Relaxed structures from a DFT study of SiHF3 adsorbed on Si-terminated IrSi(011) (axes b < a < c)

They can include metastable forms and reference structures, such as a clean host or a free molecule. Learned potentials proposed many of the starting structures, and made any amorphous part.

A slab (F3HIr48Si49), relaxed in rev-vdW-DF2 with the first 48 atoms held:
101
Lattice="13.176 0 0 -5.5698 11.9409 0 0 0 25" pbc="T T F"
Si 6.923 2.416 6
Si -0.296 2.818 6
Si 2.237 5.401 6
Si 8.194 5.803 6
Si -2.449 8.386 6
Si 3.507 8.788 6
Si 6.04 11.371 6
Si -1.179 11.774 6
Ir 0.398 0.6 6.788
Ir 4.62 2.107 6.788
Ir 8.888 3.585 6.788
Ir -0.066 5.092 6.788
Ir 4.201 6.571 6.788
Ir 8.423 8.078 6.788
Ir -0.485 9.556 6.788
Ir 3.737 11.063 6.788
Ir 6.696 0.194 7.05
Ir 10.963 1.672 7.05
Ir 2.009 3.179 7.05
Ir 6.277 4.657 7.05
Ir -2.677 6.164 7.05
Ir 1.59 7.643 7.05
Ir 5.812 9.15 7.05
Ir -3.096 10.628 7.05
Si 2.703 0.961 7.837
Si 8.66 1.364 7.837
Si 11.193 3.947 7.837
Si 3.973 4.349 7.837
Si 6.506 6.932 7.837
Si -0.713 7.334 7.837
Si 1.82 9.917 7.837
Si 7.777 10.319 7.837
Si 12.434 0.724 8.916
Si 5.215 1.126 8.916
Si 7.747 3.709 8.916
Si 0.528 4.111 8.916
Si 3.061 6.694 8.916
Si 9.018 7.096 8.916
Si -1.625 9.68 8.916
Si 4.331 10.082 8.916
Ir 10.131 0.415 9.704
Ir 1.222 1.894 9.704
Ir 5.444 3.401 9.704
Ir 9.712 4.879 9.704
Ir 0.758 6.386 9.704
Ir 5.025 7.864 9.704
Ir -3.929 9.371 9.704
Ir 0.339 10.849 9.704
Ir 7.525 1.505 9.912
Ir -1.376 2.977 9.911
Ir 2.839 4.49 9.912
Ir 7.113 5.963 9.913
Ir -1.847 7.476 9.91
Ir 2.428 8.949 9.912
Ir 6.642 10.461 9.912
Ir -2.259 11.934 9.913
Si 3.515 2.275 10.749
Si 9.505 2.654 10.748
Si -1.17 5.258 10.745
Si 7.317 8.245 10.748
Si 0.134 8.625 10.747
Si 2.631 11.23 10.75
Si -4.553 11.61 10.749
Si 4.82 5.639 10.751
Si 0.125 2.165 11.883
Si 6.154 2.522 11.884
Si 8.61 5.152 11.883
Si 1.47 5.506 11.883
Si 3.927 8.136 11.883
Si -3.22 8.492 11.883
Si -0.758 11.122 11.884
Si 5.271 11.476 11.883
Ir 6.864 0.309 12.599
Ir 10.995 1.873 12.596
Ir 2.177 3.294 12.597
Ir 6.309 4.859 12.603
Ir -2.51 6.278 12.59
Ir 1.622 7.845 12.596
Ir 5.98 9.264 12.598
Ir -3.063 10.829 12.6
Ir 4.215 1.37 12.814
Ir 8.39 2.907 12.814
Ir -0.471 4.355 12.813
Ir 3.703 5.892 12.815
Ir 8.018 7.34 12.817
Ir -0.985 8.877 12.812
Ir 3.332 10.325 12.815
Ir 7.507 11.863 12.814
Si 9.116 0.668 13.42
Si 1.88 1.081 13.418
Si 4.429 3.653 13.42
Si 10.371 4.065 13.409
Si -0.259 6.639 13.412
Si 5.682 7.052 13.421
Si 8.231 9.626 13.416
Si 0.995 10.036 13.419
H 9.332 7.439 15.906
F 10.017 5.054 16.383
F -1.419 6.946 16.428
Si -2.946 6.598 16.703
F 9.964 6.803 18.253

A slab (F3HIr48Si49), relaxed in rev-vdW-DF2 with the first 48 atoms held:
101
Lattice="13.176 0 0 -5.5698 11.9409 0 0 0 25" pbc="T T F"
Si 6.923 2.416 6
Si -0.296 2.818 6
Si 2.237 5.401 6
Si 8.194 5.803 6
Si -2.449 8.386 6
Si 3.507 8.788 6
Si 6.04 11.371 6
Si -1.179 11.774 6
Ir 0.398 0.6 6.788
Ir 4.62 2.107 6.788
Ir 8.888 3.585 6.788
Ir -0.066 5.092 6.788
Ir 4.201 6.571 6.788
Ir 8.423 8.078 6.788
Ir -0.485 9.556 6.788
Ir 3.737 11.063 6.788
Ir 6.696 0.194 7.05
Ir 10.963 1.672 7.05
Ir 2.009 3.179 7.05
Ir 6.277 4.657 7.05
Ir -2.677 6.164 7.05
Ir 1.59 7.643 7.05
Ir 5.812 9.15 7.05
Ir -3.096 10.628 7.05
Si 2.703 0.961 7.837
Si 8.66 1.364 7.837
Si 11.193 3.947 7.837
Si 3.973 4.349 7.837
Si 6.506 6.932 7.837
Si -0.713 7.334 7.837
Si 1.82 9.917 7.837
Si 7.777 10.319 7.837
Si 12.434 0.724 8.916
Si 5.215 1.126 8.916
Si 7.747 3.709 8.916
Si 0.528 4.111 8.916
Si 3.061 6.694 8.916
Si 9.018 7.096 8.916
Si -1.625 9.68 8.916
Si 4.331 10.082 8.916
Ir 10.131 0.415 9.704
Ir 1.222 1.894 9.704
Ir 5.444 3.401 9.704
Ir 9.712 4.879 9.704
Ir 0.758 6.386 9.704
Ir 5.025 7.864 9.704
Ir -3.929 9.371 9.704
Ir 0.339 10.849 9.704
Ir 7.526 1.506 9.912
Ir -1.375 2.978 9.912
Ir 2.839 4.49 9.912
Ir 7.114 5.963 9.912
Ir -1.847 7.475 9.913
Ir 2.427 8.949 9.913
Ir 6.642 10.46 9.911
Ir -2.258 11.935 9.91
Si 3.516 2.274 10.75
Si 9.507 2.655 10.749
Si 7.319 8.243 10.748
Si 2.632 11.231 10.749
Si -4.554 11.611 10.745
Si -1.172 5.26 10.75
Si 4.821 5.639 10.75
Si 0.133 8.624 10.751
Si 0.127 2.168 11.884
Si 6.156 2.524 11.884
Si 8.617 5.152 11.884
Si 1.47 5.506 11.883
Si 3.927 8.136 11.883
Si -3.213 8.49 11.883
Si -0.757 11.123 11.883
Si 5.272 11.479 11.883
Ir 6.867 0.311 12.598
Ir 10.998 1.875 12.598
Ir 2.18 3.294 12.6
Ir 6.311 4.861 12.6
Ir -2.507 6.281 12.604
Ir 1.624 7.845 12.601
Ir 5.981 9.264 12.595
Ir -3.063 10.83 12.589
Ir 4.218 1.37 12.814
Ir 8.393 2.909 12.815
Ir -0.469 4.355 12.815
Ir 3.705 5.893 12.816
Ir 8.02 7.342 12.814
Ir -0.979 8.88 12.823
Ir 3.335 10.327 12.814
Ir 7.508 11.864 12.813
Si 9.118 0.67 13.418
Si 1.883 1.08 13.418
Si 4.431 3.654 13.419
Si 10.371 4.067 13.421
Si -0.253 6.637 13.418
Si 5.685 7.053 13.42
Si 8.229 9.627 13.404
Si 1.004 10.04 13.416
H -1.632 9.058 15.74
F -4.025 9.619 16.322
F -2.203 11.435 16.383
Si -2.48 9.889 16.604
F -2.216 9.562 18.133

A slab (F3HIr48Si49), relaxed in rev-vdW-DF2 with the first 48 atoms held:
101
Lattice="13.176 0 0 -5.5698 11.9409 0 0 0 25" pbc="T T F"
Si 6.923 2.416 6
Si -0.296 2.818 6
Si 2.237 5.401 6
Si 8.194 5.803 6
Si -2.449 8.386 6
Si 3.507 8.788 6
Si 6.04 11.371 6
Si -1.179 11.774 6
Ir 0.398 0.6 6.788
Ir 4.62 2.107 6.788
Ir 8.888 3.585 6.788
Ir -0.066 5.092 6.788
Ir 4.201 6.571 6.788
Ir 8.423 8.078 6.788
Ir -0.485 9.556 6.788
Ir 3.737 11.063 6.788
Ir 6.696 0.194 7.05
Ir 10.963 1.672 7.05
Ir 2.009 3.179 7.05
Ir 6.277 4.657 7.05
Ir -2.677 6.164 7.05
Ir 1.59 7.643 7.05
Ir 5.812 9.15 7.05
Ir -3.096 10.628 7.05
Si 2.703 0.961 7.837
Si 8.66 1.364 7.837
Si 11.193 3.947 7.837
Si 3.973 4.349 7.837
Si 6.506 6.932 7.837
Si -0.713 7.334 7.837
Si 1.82 9.917 7.837
Si 7.777 10.319 7.837
Si 12.434 0.724 8.916
Si 5.215 1.126 8.916
Si 7.747 3.709 8.916
Si 0.528 4.111 8.916
Si 3.061 6.694 8.916
Si 9.018 7.096 8.916
Si -1.625 9.68 8.916
Si 4.331 10.082 8.916
Ir 10.131 0.415 9.704
Ir 1.222 1.894 9.704
Ir 5.444 3.401 9.704
Ir 9.712 4.879 9.704
Ir 0.758 6.386 9.704
Ir 5.025 7.864 9.704
Ir -3.929 9.371 9.704
Ir 0.339 10.849 9.704
Ir 7.525 1.506 9.912
Ir -1.375 2.978 9.912
Ir 2.839 4.49 9.912
Ir 7.114 5.963 9.912
Ir -1.847 7.475 9.913
Ir 2.427 8.949 9.913
Ir 6.641 10.46 9.911
Ir -2.258 11.934 9.91
Si 3.516 2.274 10.75
Si 9.507 2.655 10.749
Si -1.172 5.26 10.749
Si 7.319 8.243 10.747
Si 2.632 11.23 10.749
Si -4.554 11.611 10.745
Si 4.82 5.639 10.75
Si 0.133 8.625 10.751
Si 0.127 2.167 11.884
Si 6.156 2.523 11.883
Si 8.616 5.151 11.884
Si 1.47 5.505 11.883
Si 3.927 8.135 11.883
Si -3.214 8.489 11.883
Si -0.758 11.122 11.883
Si 5.272 11.477 11.882
Ir 6.866 0.31 12.598
Ir 10.997 1.874 12.597
Ir 2.18 3.293 12.6
Ir 6.311 4.86 12.599
Ir -2.507 6.28 12.603
Ir 1.623 7.844 12.6
Ir 5.98 9.263 12.594
Ir -3.064 10.829 12.589
Ir 4.217 1.369 12.814
Ir 8.392 2.907 12.815
Ir -0.47 4.354 12.814
Ir 3.705 5.892 12.816
Ir 8.02 7.341 12.814
Ir -0.98 8.879 12.822
Ir 3.334 10.326 12.813
Ir 7.507 11.863 12.813
Si 9.117 0.669 13.418
Si 1.882 1.079 13.418
Si 4.431 3.653 13.419
Si 10.37 4.066 13.42
Si -0.253 6.635 13.416
Si 5.684 7.052 13.42
Si 8.229 9.626 13.404
Si 1.003 10.039 13.416
H -1.666 8.916 15.704
F -4.008 9.628 16.326
F -2.074 11.327 16.346
Si -2.445 9.802 16.579
F -2.172 9.465 18.104

A slab (F3HIr48Si49), relaxed in rev-vdW-DF2 with the first 48 atoms held:
101
Lattice="13.176 0 0 -5.5698 11.9409 0 0 0 25" pbc="T T F"
Si 6.923 2.416 6
Si -0.296 2.818 6
Si 2.237 5.401 6
Si 8.194 5.803 6
Si -2.449 8.386 6
Si 3.507 8.788 6
Si 6.04 11.371 6
Si -1.179 11.774 6
Ir 0.398 0.6 6.788
Ir 4.62 2.107 6.788
Ir 8.888 3.585 6.788
Ir -0.066 5.092 6.788
Ir 4.201 6.571 6.788
Ir 8.423 8.078 6.788
Ir -0.485 9.556 6.788
Ir 3.737 11.063 6.788
Ir 6.696 0.194 7.05
Ir 10.963 1.672 7.05
Ir 2.009 3.179 7.05
Ir 6.277 4.657 7.05
Ir -2.677 6.164 7.05
Ir 1.59 7.643 7.05
Ir 5.812 9.15 7.05
Ir -3.096 10.628 7.05
Si 2.703 0.961 7.837
Si 8.66 1.364 7.837
Si 11.193 3.947 7.837
Si 3.973 4.349 7.837
Si 6.506 6.932 7.837
Si -0.713 7.334 7.837
Si 1.82 9.917 7.837
Si 7.777 10.319 7.837
Si 12.434 0.724 8.916
Si 5.215 1.126 8.916
Si 7.747 3.709 8.916
Si 0.528 4.111 8.916
Si 3.061 6.694 8.916
Si 9.018 7.096 8.916
Si -1.625 9.68 8.916
Si 4.331 10.082 8.916
Ir 10.131 0.415 9.704
Ir 1.222 1.894 9.704
Ir 5.444 3.401 9.704
Ir 9.712 4.879 9.704
Ir 0.758 6.386 9.704
Ir 5.025 7.864 9.704
Ir -3.929 9.371 9.704
Ir 0.339 10.849 9.704
Ir 7.526 1.507 9.912
Ir -1.375 2.978 9.912
Ir 2.839 4.491 9.912
Ir 7.114 5.963 9.913
Ir -1.848 7.476 9.912
Ir 2.427 8.947 9.911
Ir 6.642 10.461 9.912
Ir -2.259 11.934 9.912
Si 3.515 2.275 10.749
Si 9.508 2.654 10.748
Si -1.172 5.26 10.75
Si 4.82 5.64 10.75
Si 7.318 8.245 10.749
Si 2.633 11.229 10.746
Si -4.553 11.61 10.75
Si 0.133 8.625 10.751
Si 0.124 2.166 11.883
Si 6.154 2.523 11.883
Si 8.614 5.152 11.884
Si 1.468 5.508 11.884
Si 3.928 8.138 11.883
Si -3.218 8.492 11.884
Si -0.76 11.122 11.883
Si 5.273 11.477 11.883
Ir 6.863 0.309 12.593
Ir 10.995 1.876 12.598
Ir 2.177 3.295 12.598
Ir 6.309 4.86 12.601
Ir -2.509 6.28 12.599
Ir 1.623 7.847 12.6
Ir 5.981 9.266 12.597
Ir -3.064 10.831 12.597
Ir 4.215 1.37 12.815
Ir 8.389 2.907 12.814
Ir -0.47 4.356 12.815
Ir 3.704 5.895 12.815
Ir 8.019 7.341 12.815
Ir -0.983 8.879 12.815
Ir 3.332 10.328 12.813
Ir 7.507 11.864 12.816
Si 9.116 0.668 13.411
Si 1.879 1.082 13.42
Si 4.426 3.657 13.414
Si 10.369 4.067 13.42
Si -0.257 6.64 13.419
Si 5.684 7.053 13.419
Si 8.233 9.625 13.42
Si 0.996 10.039 13.42
H 6.424 2.56 15.758
F 5.411 0.288 16.227
F 7.949 0.667 16.435
Si 6.524 1.358 16.593
F 6.345 1.732 18.124

A slab (F3HIr48Si49), relaxed in rev-vdW-DF2 with the first 48 atoms held:
101
Lattice="13.176 0 0 -5.5698 11.9409 0 0 0 25" pbc="T T F"
Si 6.923 2.416 6
Si -0.296 2.818 6
Si 2.237 5.401 6
Si 8.194 5.803 6
Si -2.449 8.386 6
Si 3.507 8.788 6
Si 6.04 11.371 6
Si -1.179 11.774 6
Ir 0.398 0.6 6.788
Ir 4.62 2.107 6.788
Ir 8.888 3.585 6.788
Ir -0.066 5.092 6.788
Ir 4.201 6.571 6.788
Ir 8.423 8.078 6.788
Ir -0.485 9.556 6.788
Ir 3.737 11.063 6.788
Ir 6.696 0.194 7.05
Ir 10.963 1.672 7.05
Ir 2.009 3.179 7.05
Ir 6.277 4.657 7.05
Ir -2.677 6.164 7.05
Ir 1.59 7.643 7.05
Ir 5.812 9.15 7.05
Ir -3.096 10.628 7.05
Si 2.703 0.961 7.837
Si 8.66 1.364 7.837
Si 11.193 3.947 7.837
Si 3.973 4.349 7.837
Si 6.506 6.932 7.837
Si -0.713 7.334 7.837
Si 1.82 9.917 7.837
Si 7.777 10.319 7.837
Si 12.434 0.724 8.916
Si 5.215 1.126 8.916
Si 7.747 3.709 8.916
Si 0.528 4.111 8.916
Si 3.061 6.694 8.916
Si 9.018 7.096 8.916
Si -1.625 9.68 8.916
Si 4.331 10.082 8.916
Ir 10.131 0.415 9.704
Ir 1.222 1.894 9.704
Ir 5.444 3.401 9.704
Ir 9.712 4.879 9.704
Ir 0.758 6.386 9.704
Ir 5.025 7.864 9.704
Ir -3.929 9.371 9.704
Ir 0.339 10.849 9.704
Ir 7.525 1.505 9.912
Ir -1.375 2.979 9.913
Ir 2.839 4.491 9.914
Ir 7.115 5.964 9.91
Ir -1.848 7.476 9.912
Ir 2.428 8.949 9.912
Ir 6.642 10.461 9.912
Ir -2.259 11.934 9.912
Si 3.514 2.274 10.75
Si 9.507 2.654 10.75
Si -1.172 5.26 10.749
Si 4.824 5.638 10.742
Si 7.319 8.245 10.75
Si 0.134 8.625 10.749
Si 2.632 11.23 10.75
Si -4.552 11.61 10.75
Si 0.125 2.166 11.884
Si 6.156 2.519 11.883
Si 8.614 5.15 11.883
Si 1.465 5.506 11.883
Si 3.926 8.139 11.884
Si -3.218 8.493 11.884
Si -0.758 11.122 11.883
Si 5.272 11.477 11.884
Ir 6.865 0.309 12.599
Ir 10.996 1.874 12.598
Ir 2.177 3.294 12.601
Ir 6.308 4.859 12.593
Ir -2.509 6.28 12.597
Ir 1.622 7.844 12.601
Ir 5.982 9.265 12.598
Ir -3.063 10.831 12.6
Ir 4.216 1.371 12.815
Ir 8.39 2.907 12.815
Ir -0.472 4.355 12.816
Ir 3.703 5.891 12.806
Ir 8.02 7.34 12.815
Ir -0.983 8.879 12.814
Ir 3.333 10.326 12.817
Ir 7.507 11.863 12.815
Si 9.117 0.669 13.42
Si 1.88 1.082 13.421
Si 4.43 3.653 13.413
Si 10.369 4.067 13.419
Si -0.26 6.64 13.418
Si 5.685 7.05 13.409
Si 8.232 9.624 13.42
Si 0.997 10.037 13.419
H 2.338 6.304 15.85
F 3.975 4.493 16.496
F 4.699 6.957 16.467
Si 3.469 5.982 16.727
F 3.061 6.122 18.253
